Relaxed structures from a DFT study of Ru(chd)(CO)3 adsorbed on Ru(0001) precovered with 1.3 chd per nm²

They can include metastable forms and reference structures, such as a clean host or a free molecule. Learned potentials proposed many of the starting structures, and made any amorphous part.

A slab (C21H24O3Ru101), relaxed in rev-vdW-DF2 with the first 50 atoms held:
149
Lattice="13.5531 0 0 -6.7765 11.7373 0 0 0 25" pbc="T T F"
Ru 0 1.565 6
Ru 2.711 1.565 6
Ru 5.421 1.565 6
Ru 8.132 1.565 6
Ru 10.842 1.565 6
Ru -1.355 3.912 6
Ru 1.355 3.912 6
Ru 4.066 3.912 6
Ru 6.777 3.912 6
Ru 9.487 3.912 6
Ru -2.711 6.26 6
Ru 0 6.26 6
Ru 2.711 6.26 6
Ru 5.421 6.26 6
Ru 8.132 6.26 6
Ru -4.066 8.607 6
Ru -1.355 8.607 6
Ru 1.355 8.607 6
Ru 4.066 8.607 6
Ru 6.776 8.607 6
Ru -5.421 10.955 6
Ru -2.711 10.955 6
Ru 0 10.955 6
Ru 2.711 10.955 6
Ru 5.421 10.955 6
Ru 1.355 0.782 8.138
Ru 4.066 0.782 8.138
Ru 6.777 0.782 8.138
Ru 9.487 0.782 8.138
Ru 12.198 0.782 8.138
Ru 0 3.13 8.138
Ru 2.711 3.13 8.138
Ru 5.421 3.13 8.138
Ru 8.132 3.13 8.138
Ru 10.843 3.13 8.138
Ru -1.355 5.477 8.138
Ru 1.355 5.477 8.138
Ru 4.066 5.477 8.138
Ru 6.777 5.477 8.138
Ru 9.487 5.477 8.138
Ru -2.711 7.825 8.138
Ru 0 7.825 8.138
Ru 2.711 7.825 8.138
Ru 5.421 7.825 8.138
Ru 8.132 7.825 8.138
Ru -4.066 10.172 8.138
Ru -1.355 10.172 8.138
Ru 1.355 10.172 8.138
Ru 4.066 10.172 8.138
Ru 6.777 10.172 8.138
Ru -0.005 6.265 10.25
Ru -2.707 10.963 10.249
Ru -0.003 1.573 10.257
Ru 2.71 1.562 10.271
Ru 5.42 1.565 10.277
Ru 8.135 1.567 10.279
Ru 10.842 1.564 10.264
Ru -1.35 3.912 10.26
Ru 1.358 3.903 10.259
Ru 4.078 3.927 10.293
Ru 6.78 3.903 10.269
Ru 9.487 3.911 10.276
Ru -2.711 6.255 10.268
Ru 2.735 6.275 10.282
Ru 5.397 6.268 10.288
Ru 8.139 6.268 10.263
Ru -4.06 8.598 10.275
Ru -1.363 8.617 10.256
Ru 1.362 8.601 10.285
Ru 4.065 8.577 10.291
Ru 6.77 8.594 10.292
Ru -5.42 10.95 10.27
Ru -0.008 10.957 10.268
Ru 2.715 10.96 10.274
Ru 5.434 10.951 10.266
Ru 4.09 0.791 12.323
Ru 6.778 0.802 12.336
Ru 9.448 0.798 12.32
Ru 0.072 3.119 12.347
Ru 2.743 3.126 12.321
Ru 5.434 3.084 12.335
Ru 8.146 3.102 12.326
Ru 10.834 3.145 12.34
Ru 6.85 5.437 12.339
Ru -1.377 5.457 12.309
Ru 1.293 5.457 12.328
Ru 9.498 5.456 12.314
Ru 8.132 7.838 12.322
Ru -0.032 7.868 12.346
Ru 6.808 10.142 12.322
Ru -4.062 10.17 12.328
Ru 1.356 10.223 12.315
Ru 4.073 10.235 12.33
Ru 1.354 0.792 12.352
Ru 12.188 0.8 12.378
Ru -2.738 7.809 12.387
Ru -1.31 10.202 12.371
Ru 4.081 5.412 12.528
Ru 5.478 7.844 12.533
Ru 2.667 7.859 12.533
C 2.469 6.182 13.939
C 4.056 8.821 13.93
C 5.632 6.064 14.006
C 0.911 1.184 14.438
C 0.712 2.659 14.401
H 11.205 3.103 14.37
C -0.435 8.295 14.434
C -0.74 9.755 14.442
H -3.803 9.964 14.361
C 13.24 0.409 14.49
O 6.649 5.489 14.469
O 1.466 5.613 14.458
C -1.594 7.429 14.472
O 4.076 9.976 14.452
C 11.955 1.028 14.569
H 1.654 3.197 14.624
C -2.932 7.936 14.571
H -1.427 6.361 14.682
H 0.161 10.343 14.7
H 6.531 11.069 14.706
H 11.135 0.365 14.849
Ru 4.085 7.008 14.781
H -3.686 7.199 14.872
H 0.464 7.93 14.949
H 1.776 0.776 14.98
C 11.818 2.451 15.07
C -3.173 9.346 15.082
C -0.397 3.138 15.344
H -0.497 4.232 15.306
C -1.888 10.114 15.391
H -2.076 11.199 15.385
H 11.188 2.448 15.979
H -3.827 9.305 15.973
H 3.312 4.689 16.29
H 5.861 8.712 16.261
H -0.086 2.881 16.379
H -1.568 9.844 16.42
C 3.879 5.597 16.521
C 5.282 7.814 16.505
H 5.771 4.604 16.67
H 7.001 6.548 16.705
C 3.12 6.788 16.731
C 3.881 7.994 16.719
H 3.403 8.975 16.733
H 2.029 6.799 16.757
C 5.217 5.397 17.194
C 6.032 6.702 17.202
H 5.044 5.031 18.223
H 6.255 7.022 18.238

A slab (C21H24O3Ru101), relaxed in rev-vdW-DF2 with the first 50 atoms held:
149
Lattice="13.5531 0 0 -6.7765 11.7373 0 0 0 25" pbc="T T F"
Ru 0 1.565 6
Ru 2.711 1.565 6
Ru 5.421 1.565 6
Ru 8.132 1.565 6
Ru 10.842 1.565 6
Ru -1.355 3.912 6
Ru 1.355 3.912 6
Ru 4.066 3.912 6
Ru 6.777 3.912 6
Ru 9.487 3.912 6
Ru -2.711 6.26 6
Ru 0 6.26 6
Ru 2.711 6.26 6
Ru 5.421 6.26 6
Ru 8.132 6.26 6
Ru -4.066 8.607 6
Ru -1.355 8.607 6
Ru 1.355 8.607 6
Ru 4.066 8.607 6
Ru 6.776 8.607 6
Ru -5.421 10.955 6
Ru -2.711 10.955 6
Ru 0 10.955 6
Ru 2.711 10.955 6
Ru 5.421 10.955 6
Ru 1.355 0.782 8.138
Ru 4.066 0.782 8.138
Ru 6.777 0.782 8.138
Ru 9.487 0.782 8.138
Ru 12.198 0.782 8.138
Ru 0 3.13 8.138
Ru 2.711 3.13 8.138
Ru 5.421 3.13 8.138
Ru 8.132 3.13 8.138
Ru 10.843 3.13 8.138
Ru -1.355 5.477 8.138
Ru 1.355 5.477 8.138
Ru 4.066 5.477 8.138
Ru 6.777 5.477 8.138
Ru 9.487 5.477 8.138
Ru -2.711 7.825 8.138
Ru 0 7.825 8.138
Ru 2.711 7.825 8.138
Ru 5.421 7.825 8.138
Ru 8.132 7.825 8.138
Ru -4.066 10.172 8.138
Ru -1.355 10.172 8.138
Ru 1.355 10.172 8.138
Ru 4.066 10.172 8.138
Ru 6.777 10.172 8.138
Ru -1.354 3.909 10.241
Ru -2.71 10.958 10.245
Ru 0.007 1.567 10.28
Ru 2.697 1.557 10.279
Ru 5.426 1.571 10.274
Ru 8.129 1.571 10.275
Ru 10.837 1.561 10.26
Ru 1.36 3.906 10.258
Ru 4.058 3.92 10.274
Ru 6.772 3.911 10.266
Ru 9.484 3.926 10.267
Ru -2.702 6.265 10.259
Ru -0.015 6.258 10.274
Ru 2.733 6.283 10.284
Ru 5.389 6.277 10.295
Ru 8.139 6.263 10.277
Ru -4.062 8.62 10.278
Ru -1.361 8.615 10.269
Ru 1.371 8.598 10.29
Ru 4.059 8.582 10.279
Ru 6.763 8.603 10.282
Ru -5.418 10.95 10.255
Ru -0.008 10.957 10.273
Ru 2.695 10.96 10.267
Ru 5.428 10.962 10.269
Ru 4.092 0.792 12.331
Ru 6.8 0.792 12.333
Ru 9.456 0.792 12.315
Ru 12.166 0.817 12.294
Ru -0.001 3.126 12.307
Ru 2.719 3.122 12.318
Ru 5.423 3.109 12.318
Ru 8.115 3.096 12.315
Ru 10.839 3.104 12.328
Ru 1.317 5.441 12.33
Ru 6.825 5.439 12.339
Ru 8.111 7.838 12.303
Ru 0.005 7.867 12.316
Ru -1.33 10.159 12.317
Ru 1.314 10.197 12.331
Ru 6.777 10.196 12.325
Ru 4.066 10.257 12.329
Ru 1.295 0.804 12.448
Ru -1.346 5.469 12.435
Ru 9.481 5.516 12.383
Ru -2.703 7.858 12.35
Ru 4.075 5.404 12.535
Ru 5.475 7.854 12.513
Ru -4.045 10.157 12.459
Ru 2.65 7.876 12.56
C 2.469 6.21 13.942
C 4.11 8.848 13.933
C 5.571 5.973 14.011
H 4.377 0.967 14.188
H 10.705 2.804 14.205
C -2.854 6.482 14.318
H -2.966 7.593 14.437
C -5.836 11.32 14.368
C -1.362 4.521 14.513
O 6.574 5.373 14.473
O 1.492 5.594 14.464
C -1.521 5.943 14.521
O 4.167 10.001 14.456
C -4.794 10.297 14.514
C 1.267 0.971 14.612
C 9.537 5.664 14.555
C -3.42 10.686 14.563
H 6.673 10.996 14.55
H -0.371 4.16 14.809
H 8.623 6.202 14.825
Ru 4.096 7.024 14.781
C 3.726 0.373 14.933
H 0.428 1.605 14.922
C 11.026 3.639 14.929
H -0.711 6.598 14.851
H -5.101 9.316 14.89
H -2.718 9.932 14.93
H 2.827 2.316 15.265
H 8.889 3.748 15.309
C 2.55 1.251 15.363
C 9.773 4.405 15.359
H 4.479 0.328 15.741
H 11.373 2.984 15.75
H 3.21 4.758 16.298
H 5.963 8.644 16.254
H 2.358 1.071 16.441
H 9.894 4.697 16.424
C 3.825 5.636 16.525
C 5.34 7.776 16.497
H 5.667 4.554 16.668
H 6.997 6.431 16.732
C 3.128 6.866 16.733
C 3.95 8.03 16.711
H 3.522 9.034 16.717
H 2.039 6.934 16.755
C 5.151 5.369 17.198
C 6.028 6.635 17.212
H 4.963 5.007 18.226
H 6.251 6.947 18.249

A slab (C21H24O3Ru101), relaxed in rev-vdW-DF2 with the first 50 atoms held:
149
Lattice="13.5531 0 0 -6.7765 11.7373 0 0 0 25" pbc="T T F"
Ru 0 1.565 6
Ru 2.711 1.565 6
Ru 5.421 1.565 6
Ru 8.132 1.565 6
Ru 10.842 1.565 6
Ru -1.355 3.912 6
Ru 1.355 3.912 6
Ru 4.066 3.912 6
Ru 6.777 3.912 6
Ru 9.487 3.912 6
Ru -2.711 6.26 6
Ru 0 6.26 6
Ru 2.711 6.26 6
Ru 5.421 6.26 6
Ru 8.132 6.26 6
Ru -4.066 8.607 6
Ru -1.355 8.607 6
Ru 1.355 8.607 6
Ru 4.066 8.607 6
Ru 6.776 8.607 6
Ru -5.421 10.955 6
Ru -2.711 10.955 6
Ru 0 10.955 6
Ru 2.711 10.955 6
Ru 5.421 10.955 6
Ru 1.355 0.782 8.138
Ru 4.066 0.782 8.138
Ru 6.777 0.782 8.138
Ru 9.487 0.782 8.138
Ru 12.198 0.782 8.138
Ru 0 3.13 8.138
Ru 2.711 3.13 8.138
Ru 5.421 3.13 8.138
Ru 8.132 3.13 8.138
Ru 10.843 3.13 8.138
Ru -1.355 5.477 8.138
Ru 1.355 5.477 8.138
Ru 4.066 5.477 8.138
Ru 6.777 5.477 8.138
Ru 9.487 5.477 8.138
Ru -2.711 7.825 8.138
Ru 0 7.825 8.138
Ru 2.711 7.825 8.138
Ru 5.421 7.825 8.138
Ru 8.132 7.825 8.138
Ru -4.066 10.172 8.138
Ru -1.355 10.172 8.138
Ru 1.355 10.172 8.138
Ru 4.066 10.172 8.138
Ru 6.777 10.172 8.138
Ru -0.001 6.263 10.248
Ru -2.709 10.959 10.25
Ru 0.005 1.554 10.251
Ru 2.708 1.557 10.276
Ru 5.421 1.565 10.27
Ru 8.136 1.567 10.278
Ru 10.841 1.571 10.255
Ru -1.361 3.913 10.261
Ru 1.361 3.902 10.263
Ru 4.076 3.929 10.293
Ru 6.775 3.903 10.268
Ru 9.483 3.915 10.275
Ru -2.711 6.26 10.271
Ru 2.734 6.272 10.283
Ru 5.399 6.273 10.29
Ru 8.138 6.268 10.262
Ru -4.061 8.601 10.275
Ru -1.363 8.619 10.255
Ru 1.364 8.601 10.283
Ru 4.066 8.577 10.295
Ru 6.769 8.603 10.297
Ru -5.416 10.956 10.264
Ru -0.008 10.957 10.27
Ru 2.714 10.959 10.274
Ru 5.431 10.959 10.282
Ru 4.101 0.778 12.323
Ru 6.786 0.804 12.335
Ru 9.447 0.8 12.32
Ru 0.007 3.111 12.321
Ru 2.764 3.094 12.326
Ru 5.429 3.088 12.331
Ru 8.148 3.102 12.327
Ru 10.806 3.16 12.333
Ru 1.297 5.45 12.322
Ru 6.851 5.437 12.338
Ru -1.381 5.466 12.311
Ru 9.5 5.453 12.314
Ru 8.136 7.841 12.323
Ru -0.028 7.86 12.338
Ru -4.067 10.182 12.328
Ru 1.353 10.222 12.316
Ru 4.067 10.237 12.334
Ru 6.817 10.173 12.335
Ru 1.409 0.833 12.381
Ru 12.197 0.785 12.366
Ru -2.739 7.813 12.381
Ru -1.308 10.197 12.381
Ru 4.086 5.421 12.528
Ru 2.666 7.85 12.531
Ru 5.481 7.844 12.53
C 2.503 6.133 13.929
C 4.003 8.82 13.936
C 5.67 6.122 14.005
C 1.325 1.756 14.401
C 0.196 2.729 14.421
O 1.503 5.552 14.449
C -0.406 8.249 14.429
C -0.717 9.708 14.444
H -3.782 9.887 14.392
C 12.232 0.731 14.548
C -1.117 2.146 14.453
O 6.687 5.548 14.468
C -1.56 7.377 14.451
O 3.997 9.972 14.458
H 6.764 10.701 14.451
H 2.282 2.267 14.639
H -1.387 6.305 14.649
C -2.901 7.877 14.567
H 11.575 2.807 14.653
H 0.183 10.298 14.702
H 11.22 0.437 14.84
Ru 4.089 7.006 14.781
H 0.336 3.704 14.898
H -3.649 7.131 14.863
H 0.494 7.884 14.941
C -3.143 9.277 15.105
C 6.558 11.59 15.12
C 1.091 0.601 15.387
C -1.861 10.055 15.403
H -2.059 11.139 15.403
H -4.835 11.642 15.396
H -3.782 9.217 16.006
H 6.19 11.119 16.051
H 3.396 4.65 16.267
H 5.8 8.758 16.28
H 1.03 1.05 16.401
H -1.527 9.786 16.428
C 3.929 5.575 16.509
C 5.253 7.84 16.516
H 5.852 4.645 16.666
H 7.013 6.631 16.705
H 2.036 6.71 16.747
C 3.127 6.738 16.726
C 3.846 7.97 16.727
H 3.333 8.933 16.748
C 5.269 5.417 17.189
C 6.04 6.749 17.205
H 5.103 5.044 18.216
H 6.255 7.069 18.242

A slab (C21H24O3Ru101), relaxed in rev-vdW-DF2 with the first 50 atoms held:
149
Lattice="13.5531 0 0 -6.7765 11.7373 0 0 0 25" pbc="T T F"
Ru 0 1.565 6
Ru 2.711 1.565 6
Ru 5.421 1.565 6
Ru 8.132 1.565 6
Ru 10.842 1.565 6
Ru -1.355 3.912 6
Ru 1.355 3.912 6
Ru 4.066 3.912 6
Ru 6.777 3.912 6
Ru 9.487 3.912 6
Ru -2.711 6.26 6
Ru 0 6.26 6
Ru 2.711 6.26 6
Ru 5.421 6.26 6
Ru 8.132 6.26 6
Ru -4.066 8.607 6
Ru -1.355 8.607 6
Ru 1.355 8.607 6
Ru 4.066 8.607 6
Ru 6.776 8.607 6
Ru -5.421 10.955 6
Ru -2.711 10.955 6
Ru 0 10.955 6
Ru 2.711 10.955 6
Ru 5.421 10.955 6
Ru 1.355 0.782 8.138
Ru 4.066 0.782 8.138
Ru 6.777 0.782 8.138
Ru 9.487 0.782 8.138
Ru 12.198 0.782 8.138
Ru 0 3.13 8.138
Ru 2.711 3.13 8.138
Ru 5.421 3.13 8.138
Ru 8.132 3.13 8.138
Ru 10.843 3.13 8.138
Ru -1.355 5.477 8.138
Ru 1.355 5.477 8.138
Ru 4.066 5.477 8.138
Ru 6.777 5.477 8.138
Ru 9.487 5.477 8.138
Ru -2.711 7.825 8.138
Ru 0 7.825 8.138
Ru 2.711 7.825 8.138
Ru 5.421 7.825 8.138
Ru 8.132 7.825 8.138
Ru -4.066 10.172 8.138
Ru -1.355 10.172 8.138
Ru 1.355 10.172 8.138
Ru 4.066 10.172 8.138
Ru 6.777 10.172 8.138
Ru 8.136 1.548 10.249
Ru 9.496 3.919 10.237
Ru -4.067 8.608 10.244
Ru 0.002 1.566 10.275
Ru 2.717 1.562 10.278
Ru 5.423 1.559 10.274
Ru 10.845 1.58 10.271
Ru -1.355 3.907 10.265
Ru 1.366 3.907 10.273
Ru 4.067 3.928 10.272
Ru 6.778 3.909 10.259
Ru -2.706 6.25 10.275
Ru -0.003 6.27 10.272
Ru 2.737 6.273 10.284
Ru 5.39 6.273 10.291
Ru 8.136 6.275 10.272
Ru -1.359 8.627 10.281
Ru 1.37 8.602 10.279
Ru 4.064 8.581 10.284
Ru 6.771 8.6 10.267
Ru -5.407 10.946 10.272
Ru -0.006 10.947 10.279
Ru -2.722 10.956 10.258
Ru 2.706 10.953 10.285
Ru 5.425 10.956 10.269
Ru 1.323 0.795 12.322
Ru 4.096 0.822 12.35
Ru 6.793 0.794 12.319
Ru 12.259 0.786 12.305
Ru 0.024 3.103 12.317
Ru 2.722 3.086 12.33
Ru 5.398 3.116 12.309
Ru 8.122 3.125 12.319
Ru 1.293 5.435 12.336
Ru -1.341 5.497 12.304
Ru 6.833 5.453 12.32
Ru 9.511 5.497 12.324
Ru -2.707 7.793 12.327
Ru -0.008 7.832 12.323
Ru 8.146 7.836 12.311
Ru 1.333 10.152 12.323
Ru 4.086 10.224 12.337
Ru 6.783 10.188 12.313
Ru 9.474 0.773 12.407
Ru 10.891 3.163 12.428
Ru -1.323 10.202 12.434
Ru 4.079 5.415 12.52
Ru 5.489 7.847 12.533
Ru -4.109 10.157 12.471
Ru 2.643 7.853 12.566
C 2.51 6.114 13.946
C 4.036 8.818 13.941
H 10.236 0.27 13.968
C 5.722 6.202 13.995
H -2.731 7.506 14.219
C 8.44 1.681 14.362
C 8.407 3.128 14.431
C 9.676 3.839 14.36
C -2.328 11.151 14.352
H 4.655 0.497 14.502
H 9.635 4.935 14.536
O 1.532 5.508 14.47
O 6.752 5.638 14.455
O 4.087 9.963 14.479
C -3.718 10.733 14.524
H 7.492 1.191 14.641
C 10.914 3.144 14.606
C -4.033 9.341 14.575
C -1.257 10.216 14.61
C 9.674 0.943 14.778
Ru 4.108 7 14.782
H 7.544 3.628 14.874
H -1.8 3.767 14.936
H -5.04 9.087 14.921
H -0.299 10.656 14.913
H -4.437 11.479 14.875
C -2.954 8.347 14.968
H 11.747 1.272 15.304
C 10.792 1.823 15.337
H -0.82 8.226 15.331
H 9.413 0.107 15.447
C -1.627 8.976 15.396
H -3.352 7.715 15.784
H 3.587 4.59 16.246
H 5.688 8.861 16.287
H 10.572 2.027 16.406
C 4.052 5.55 16.497
C 5.212 7.903 16.517
H -1.709 9.266 16.464
H 6.025 4.739 16.706
H 2.082 6.547 16.734
C 3.168 6.651 16.72
H 7.043 6.801 16.658
C 3.799 7.929 16.735
H 3.22 8.854 16.761
C 5.389 5.489 17.198
C 6.08 6.864 17.189
H 5.231 5.135 18.234
H 6.31 7.2 18.218

A slab (C21H24O3Ru101), relaxed in rev-vdW-DF2 with the first 50 atoms held:
149
Lattice="13.5531 0 0 -6.7765 11.7373 0 0 0 32.5" pbc="T T F"
Ru 0 1.565 6
Ru 2.711 1.565 6
Ru 5.421 1.565 6
Ru 8.132 1.565 6
Ru 10.842 1.565 6
Ru -1.355 3.912 6
Ru 1.355 3.912 6
Ru 4.066 3.912 6
Ru 6.777 3.912 6
Ru 9.487 3.912 6
Ru -2.711 6.26 6
Ru 0 6.26 6
Ru 2.711 6.26 6
Ru 5.421 6.26 6
Ru 8.132 6.26 6
Ru -4.066 8.607 6
Ru -1.355 8.607 6
Ru 1.355 8.607 6
Ru 4.066 8.607 6
Ru 6.776 8.607 6
Ru -5.421 10.955 6
Ru -2.711 10.955 6
Ru 0 10.955 6
Ru 2.711 10.955 6
Ru 5.421 10.955 6
Ru 1.355 0.782 8.138
Ru 4.066 0.782 8.138
Ru 6.777 0.782 8.138
Ru 9.487 0.782 8.138
Ru 12.198 0.782 8.138
Ru 0 3.13 8.138
Ru 2.711 3.13 8.138
Ru 5.421 3.13 8.138
Ru 8.132 3.13 8.138
Ru 10.843 3.13 8.138
Ru -1.355 5.477 8.138
Ru 1.355 5.477 8.138
Ru 4.066 5.477 8.138
Ru 6.777 5.477 8.138
Ru 9.487 5.477 8.138
Ru -2.711 7.825 8.138
Ru 0 7.825 8.138
Ru 2.711 7.825 8.138
Ru 5.421 7.825 8.138
Ru 8.132 7.825 8.138
Ru -4.066 10.172 8.138
Ru -1.355 10.172 8.138
Ru 1.355 10.172 8.138
Ru 4.066 10.172 8.138
Ru 6.777 10.172 8.138
Ru 5.416 10.955 10.25
Ru 0.017 1.56 10.278
Ru 2.706 1.563 10.275
Ru 5.423 1.569 10.273
Ru 8.134 1.57 10.28
Ru 10.832 1.568 10.279
Ru -1.355 3.91 10.26
Ru 1.353 3.916 10.26
Ru 4.067 3.915 10.276
Ru 6.782 3.919 10.26
Ru 9.496 3.92 10.263
Ru -2.709 6.253 10.285
Ru -0.008 6.261 10.283
Ru 2.709 6.259 10.278
Ru 5.414 6.261 10.276
Ru 8.134 6.264 10.281
Ru -4.072 8.618 10.275
Ru -1.348 8.608 10.278
Ru 1.349 8.605 10.28
Ru 4.065 8.613 10.267
Ru 6.773 8.618 10.287
Ru -5.419 10.947 10.262
Ru -2.71 10.959 10.271
Ru 0.001 10.957 10.274
Ru 2.71 10.957 10.278
Ru 4.122 0.815 12.322
Ru 6.786 0.784 12.34
Ru 9.463 0.792 12.334
Ru 12.172 0.79 12.325
Ru 0.048 3.133 12.313
Ru 5.431 3.136 12.336
Ru 8.114 3.119 12.326
Ru 10.849 3.123 12.345
Ru 2.729 3.155 12.331
Ru 1.379 5.476 12.335
Ru 4.064 5.478 12.345
Ru 6.738 5.475 12.33
Ru 0.029 7.846 12.34
Ru 2.71 7.823 12.337
Ru 5.405 7.798 12.331
Ru 8.089 7.805 12.317
Ru -2.693 7.864 12.336
Ru -4.021 10.193 12.348
Ru -1.335 10.199 12.332
Ru 1.356 10.176 12.342
Ru 4.039 10.158 12.325
Ru 1.404 0.8 12.44
Ru -1.324 5.462 12.429
Ru 9.459 5.537 12.465
Ru 6.739 10.15 12.46
H 11.911 0.924 14.205
H -2.7 8.158 14.217
C -2.439 4.495 14.372
C -5.036 11.222 14.351
H 11.288 3.404 14.515
C 9.747 4.957 14.539
C 7.465 10.218 14.51
H -3.989 10.878 14.507
C 1.452 0.875 14.614
C -1.331 5.392 14.604
C 9.484 6.363 14.567
C 6.097 10.629 14.569
H 2.307 1.493 14.91
H 8.99 4.236 14.861
H -0.391 4.912 14.901
H 8.482 6.65 14.903
H 7.752 9.225 14.868
H 5.383 9.877 14.918
C 12.538 0.319 14.957
C -2.957 7.319 14.963
H -0.063 2.233 15.342
H -0.823 7.358 15.347
C 0.186 1.16 15.393
C -1.658 6.64 15.397
H 11.784 0.287 15.766
H -3.333 7.968 15.777
H 0.391 0.941 16.462
H -1.761 6.341 16.461
O -1.184 3.695 17.973
C -1.277 3.769 19.123
H 9.329 3.699 20.026
H -3.255 6.024 20.187
Ru -1.502 3.859 21.03
C 9.822 3.984 20.96
C 10.39 5.304 21.002
C 0.344 4.293 21.345
C 12.123 1.986 21.424
O 1.448 4.544 21.572
O 12.105 0.867 21.703
H 9.076 2.31 22.081
C -2.346 5.568 22.133
C 9.218 3.392 22.219
H -1.783 6.498 22.222
H 8.209 3.817 22.367
C -2.215 4.471 23.054
C 10.107 3.674 23.445
H -1.464 4.588 23.84
H 10.42 2.734 23.924
H 9.543 4.236 24.211

A slab (C12H16Ru100), relaxed in rev-vdW-DF2 with the first 50 atoms held:
128
Lattice="13.5531 0 0 -6.7765 11.7373 0 0 0 25" pbc="T T F"
Ru 0 1.565 6
Ru 2.711 1.565 6
Ru 5.421 1.565 6
Ru 8.132 1.565 6
Ru 10.842 1.565 6
Ru -1.355 3.912 6
Ru 1.355 3.912 6
Ru 4.066 3.912 6
Ru 6.777 3.912 6
Ru 9.487 3.912 6
Ru -2.711 6.26 6
Ru 0 6.26 6
Ru 2.711 6.26 6
Ru 5.421 6.26 6
Ru 8.132 6.26 6
Ru -4.066 8.607 6
Ru -1.355 8.607 6
Ru 1.355 8.607 6
Ru 4.066 8.607 6
Ru 6.776 8.607 6
Ru -5.421 10.955 6
Ru -2.711 10.955 6
Ru 0 10.955 6
Ru 2.711 10.955 6
Ru 5.421 10.955 6
Ru 1.355 0.782 8.138
Ru 4.066 0.782 8.138
Ru 6.777 0.782 8.138
Ru 9.487 0.782 8.138
Ru 12.198 0.782 8.138
Ru 0 3.13 8.138
Ru 2.711 3.13 8.138
Ru 5.421 3.13 8.138
Ru 8.132 3.13 8.138
Ru 10.843 3.13 8.138
Ru -1.355 5.477 8.138
Ru 1.355 5.477 8.138
Ru 4.066 5.477 8.138
Ru 6.777 5.477 8.138
Ru 9.487 5.477 8.138
Ru -2.711 7.825 8.138
Ru 0 7.825 8.138
Ru 2.711 7.825 8.138
Ru 5.421 7.825 8.138
Ru 8.132 7.825 8.138
Ru -4.066 10.172 8.138
Ru -1.355 10.172 8.138
Ru 1.355 10.172 8.138
Ru 4.066 10.172 8.138
Ru 6.777 10.172 8.138
Ru -2.705 10.958 10.248
Ru 0.007 1.564 10.278
Ru 2.698 1.556 10.281
Ru 5.425 1.572 10.276
Ru 8.127 1.57 10.28
Ru 10.834 1.559 10.275
Ru -1.352 3.914 10.252
Ru 1.354 3.914 10.262
Ru 4.061 3.909 10.276
Ru 6.774 3.914 10.271
Ru 9.48 3.93 10.278
Ru -2.7 6.264 10.262
Ru -0.006 6.254 10.274
Ru 2.711 6.263 10.277
Ru 5.413 6.262 10.28
Ru 8.138 6.258 10.284
Ru -4.065 8.618 10.276
Ru -1.36 8.61 10.273
Ru 1.356 8.604 10.281
Ru 4.058 8.606 10.265
Ru 6.766 8.612 10.281
Ru -5.422 10.948 10.258
Ru -0.005 10.954 10.277
Ru 2.703 10.955 10.275
Ru 5.417 10.959 10.278
Ru 4.094 0.794 12.34
Ru 6.802 0.789 12.338
Ru 9.473 0.76 12.336
Ru 12.147 0.792 12.313
Ru 0.013 3.141 12.317
Ru 8.102 3.119 12.33
Ru 10.843 3.105 12.328
Ru 2.706 3.159 12.327
Ru 5.43 3.152 12.336
Ru 1.387 5.478 12.332
Ru 4.063 5.466 12.345
Ru 6.743 5.487 12.336
Ru -2.716 7.836 12.339
Ru 0.035 7.837 12.328
Ru 2.707 7.825 12.342
Ru 5.415 7.826 12.337
Ru 8.077 7.824 12.307
Ru -1.332 10.149 12.326
Ru 1.342 10.18 12.34
Ru 4.054 10.176 12.334
Ru 1.3 0.797 12.437
Ru 9.451 5.511 12.44
Ru 6.726 10.174 12.356
Ru -1.311 5.459 12.467
Ru -4.042 10.153 12.453
H 4.354 1.054 14.178
H 10.819 2.81 14.204
C -3.116 6.46 14.346
C -5.773 11.23 14.35
C -1.725 6.04 14.519
H -3.325 7.541 14.497
C -4.696 10.255 14.517
C -3.34 10.706 14.542
H 6.745 10.853 14.509
C 1.256 0.892 14.606
C -1.413 4.646 14.57
C 9.364 5.527 14.611
C 3.74 0.407 14.916
H 0.386 1.485 14.912
H -0.41 4.396 14.928
H 8.406 5.969 14.908
H -1.005 6.78 14.88
H -4.964 9.269 14.907
H -2.594 9.983 14.89
C 11.056 3.653 14.952
H 2.747 2.297 15.293
H 8.927 3.542 15.34
C 2.523 1.219 15.365
C 9.737 4.288 15.394
H 4.503 0.393 15.716
H 11.452 3.007 15.758
H 2.342 1.003 16.438
H 9.833 4.578 16.46
